Relaxed structures: Im-3m Ta(100) on Pnma BeAl2O4(100)

7 cells of Ta(100) on 3 of BeAl2O4(100), with [01-2] along [01-1]; the film is strained by −0.1% and −4.7% in the plane and +3.6% along its normal. The learned potential PET-MAD placed the film on the substrate, for up to three pairs of terminations. DFT then relaxed up to 6 Å on each side of the interface, with the rest of the substrate held and the rest of the film rigid, and the same atoms of each slab alone.

The interface (Al48Be24O96Ta49), relaxed in r2SCAN+rVV10:
217
Lattice="4.4146 5.4603 0 -8.8292 5.4603 0 0 0 43.2" pbc="T T F"
O -1.108 2.645 6.955
Al -6.339 4.096 6.97
Al -1.924 4.096 6.97
Al 2.491 4.096 6.97
O -5.521 5.545 6.954
O -1.106 5.545 6.954
O 3.308 5.545 6.954
O -5.522 8.106 6.955
O -1.108 8.106 6.955
Be -1.861 1.365 7.525
Be -6.275 6.825 7.525
Be -1.86 6.825 7.525
O 1.054 1.364 7.791
O -3.361 6.824 7.791
O 1.054 6.824 7.791
O -3.348 4.095 7.892
O 1.066 4.095 7.892
O -3.348 9.555 7.892
Al 0.044 0.066 8.502
Al 0.044 2.663 8.501
Al -4.371 5.526 8.502
Al 0.044 5.526 8.502
Al -4.37 8.123 8.501
Al 0.044 8.123 8.501
O -1.099 1.365 9.16
O -5.514 6.825 9.16
O -1.099 6.825 9.16
O -5.372 4.095 9.31
O -0.958 4.095 9.31
O -5.372 9.555 9.31
Be -2.497 4.094 9.534
Be 1.917 4.094 9.534
Be -2.497 9.554 9.534
O -3.281 2.83 10.09
O 1.133 2.83 10.09
O -7.696 5.359 10.09
O -3.281 5.359 10.09
O 1.133 5.359 10.09
O -3.281 8.29 10.09
Al -6.632 6.824 10.639
Al -2.217 6.824 10.639
Al 2.197 6.824 10.639
Al -4.44 4.095 11.082
Al -0.026 4.095 11.082
Al -4.44 9.555 11.082
O -1.075 2.647 11.677
O -5.489 5.544 11.677
O -1.075 5.544 11.677
O 3.34 5.544 11.677
O -5.489 8.107 11.677
O -1.075 8.107 11.677
Be -0.291 1.365 12.338
Be -4.706 6.825 12.338
Be -0.291 6.825 12.338
O -7.562 6.825 12.362
O -3.148 6.825 12.362
O 1.267 6.825 12.362
O -3.348 4.095 12.58
O 1.067 4.095 12.58
O -3.348 9.556 12.58
Al -2.207 2.73 13.209
Al 2.207 2.73 13.209
Al -6.622 5.46 13.209
Al -2.207 5.46 13.209
Al 2.207 5.46 13.209
Al -2.207 8.191 13.209
O -1.067 1.365 13.838
O -5.481 6.825 13.838
O -1.067 6.825 13.838
O -5.681 4.095 14.056
Be -4.123 4.095 14.08
O -1.267 4.095 14.056
Be 0.291 4.095 14.08
O 3.148 4.095 14.056
Be -4.123 9.556 14.08
O -3.34 2.813 14.741
O 1.075 2.813 14.741
O -7.755 5.377 14.741
O -3.34 5.377 14.741
O 1.075 5.377 14.741
O -3.34 8.274 14.741
Al 0.022 1.365 15.342
Al -4.392 6.825 15.342
Al 0.022 6.825 15.342
Al -6.6 4.095 15.765
Al -2.185 4.095 15.765
Al 2.23 4.095 15.765
O -1.133 2.647 16.366
O -5.547 5.544 16.366
O -1.133 5.544 16.366
O 3.282 5.544 16.366
O -5.547 8.107 16.366
O -1.133 8.107 16.366
Be -1.916 1.365 17.027
Be -6.331 6.825 17.027
Be -1.916 6.825 17.027
O 0.94 1.365 17.05
O -3.474 6.825 17.05
O 0.94 6.825 17.05
O -3.274 4.095 17.268
O 1.141 4.095 17.268
O -3.274 9.556 17.268
Al 0 0 17.898
Al -4.415 2.73 17.898
Al 0 2.73 17.898
Al -4.415 5.46 17.898
Al 0 5.46 17.898
Al -4.415 8.191 17.898
O -1.141 1.365 18.527
O -5.555 6.825 18.527
O -1.141 6.825 18.527
O -5.355 4.095 18.745
O -0.941 4.095 18.745
O -5.355 9.556 18.745
Be -2.499 4.095 18.769
Be 1.916 4.095 18.769
Be -2.499 9.556 18.769
O -3.282 2.814 19.43
O 1.133 2.814 19.43
O -7.697 5.377 19.43
O -3.282 5.377 19.43
O 1.133 5.377 19.43
O -3.282 8.274 19.43
Al -6.646 6.82 20.04
Al -2.232 6.832 20.041
Al 2.182 6.824 20.024
Al -4.436 9.549 20.439
Al -4.43 4.104 20.463
Al -0.021 4.09 20.464
O -1.074 2.636 21.029
O 3.335 5.536 21.026
O -1.059 5.565 21.046
O -5.488 8.092 21.033
O -5.482 5.531 21.066
O -1.061 8.129 21.072
Be -0.302 1.349 21.673
Be -4.701 6.821 21.666
Be -0.281 6.849 21.684
O 1.264 6.828 21.739
O -7.575 6.809 21.759
O -3.131 6.84 21.756
O -3.293 9.564 21.93
O -3.335 4.107 21.995
O 1.035 4.069 22.013
Al 2.188 2.73 22.612
Al -2.175 2.765 22.574
Al -6.615 5.435 22.65
Al -2.134 5.448 22.602
Al 2.187 5.413 22.567
Al -2.165 8.233 22.636
O -1.147 1.342 23.159
O -5.526 6.815 23.172
O -1.049 6.864 23.214
O 3.144 4.077 23.33
Be -4.168 9.543 23.3
O -1.212 4.081 23.39
Be -4.024 4.162 23.513
Be 0.295 4.042 23.581
O -5.598 4.12 23.557
O -7.929 5.336 24.104
O -3.24 5.505 24.1
O -3.438 8.313 24.06
O 0.972 2.642 24.194
O -3.297 2.805 24.169
O 1.043 5.433 24.171
Al -4.358 6.848 24.491
Al -0.199 1.197 24.632
Al 0.025 6.911 24.669
Ta -3.843 9.553 25.947
Ta -2.273 3.017 26.082
Ta -5.556 4.039 26.13
Ta 1.659 5.214 26.175
Ta -2.094 5.8 26.194
Ta 1.379 2.477 26.299
Ta -4.851 6.84 26.979
Ta -0.794 1.078 27.521
Ta 0.185 7.149 27.608
Ta -0.328 4.134 27.833
Ta -3.545 4.703 28.015
Ta -6.819 5.594 28.001
Ta -2.714 7.957 27.98
Ta -5.887 8.979 28.093
Ta -2.203 2.841 29.53
Ta 0.903 2.179 29.61
Ta 1.575 5.345 29.552
Ta -1.551 5.984 29.629
Ta -5.368 3.639 29.674
Ta -4.741 6.799 29.731
Ta -4.087 9.971 29.707
Ta -0.938 0.967 31.331
Ta -0.307 4.087 31.331
Ta -3.46 4.867 31.331
Ta -6.614 5.647 31.331
Ta 0.324 7.207 31.331
Ta -2.83 7.987 31.331
Ta -5.983 8.767 31.331
Ta 0.952 2.135 33.055
Ta -2.201 2.916 33.055
Ta -5.354 3.696 33.055
Ta 1.583 5.256 33.055
Ta -1.57 6.036 33.055
Ta -4.724 6.816 33.055
Ta -4.093 9.936 33.055
Ta -0.941 0.965 34.76
Ta -0.311 4.085 34.76
Ta -3.464 4.865 34.76
Ta -6.617 5.645 34.76
Ta 0.32 7.205 34.76
Ta -2.833 7.985 34.76
Ta -5.986 8.765 34.76
Ta 0.95 2.137 36.282
Ta -2.204 2.917 36.282
Ta -5.357 3.697 36.282
Ta 1.58 5.257 36.282
Ta -1.573 6.037 36.282
Ta -4.726 6.817 36.282
Ta -4.096 9.937 36.282

The strained slab of Im-3m Ta(100) alone (Ta49), relaxed in r2SCAN+rVV10:
49
Lattice="4.4146 5.4603 0 -8.8292 5.4603 0 0 0 23.04" pbc="T T F"
Ta 0.922 2.156 6.556
Ta -2.231 2.936 6.556
Ta -5.383 3.716 6.556
Ta 1.553 5.276 6.556
Ta -1.6 6.056 6.556
Ta -4.753 6.836 6.556
Ta -4.123 9.957 6.556
Ta -0.969 0.986 8.088
Ta -0.338 4.106 8.088
Ta -3.491 4.886 8.088
Ta -6.645 5.666 8.087
Ta 0.292 7.226 8.088
Ta -2.861 8.007 8.088
Ta -6.014 8.786 8.088
Ta 0.923 2.156 9.774
Ta -2.23 2.936 9.774
Ta -5.383 3.716 9.774
Ta 1.554 5.276 9.774
Ta -1.599 6.056 9.774
Ta -4.753 6.837 9.774
Ta -4.122 9.957 9.774
Ta -0.969 0.986 11.518
Ta -0.338 4.106 11.518
Ta -3.492 4.886 11.518
Ta -6.645 5.666 11.518
Ta 0.292 7.226 11.518
Ta -2.861 8.006 11.518
Ta -6.014 8.786 11.518
Ta 0.921 2.154 13.242
Ta -2.233 2.934 13.242
Ta -5.386 3.715 13.242
Ta 1.551 5.275 13.242
Ta -1.602 6.055 13.242
Ta -4.755 6.835 13.242
Ta -4.125 9.955 13.242
Ta -0.973 0.984 14.947
Ta -0.342 4.104 14.947
Ta -3.495 4.884 14.947
Ta -6.649 5.664 14.947
Ta 0.289 7.224 14.947
Ta -2.865 8.004 14.947
Ta -6.018 8.784 14.947
Ta 0.918 2.156 16.47
Ta -2.235 2.936 16.47
Ta -5.389 3.716 16.47
Ta 1.549 5.276 16.47
Ta -1.605 6.056 16.47
Ta -4.758 6.836 16.47
Ta -4.127 9.956 16.47
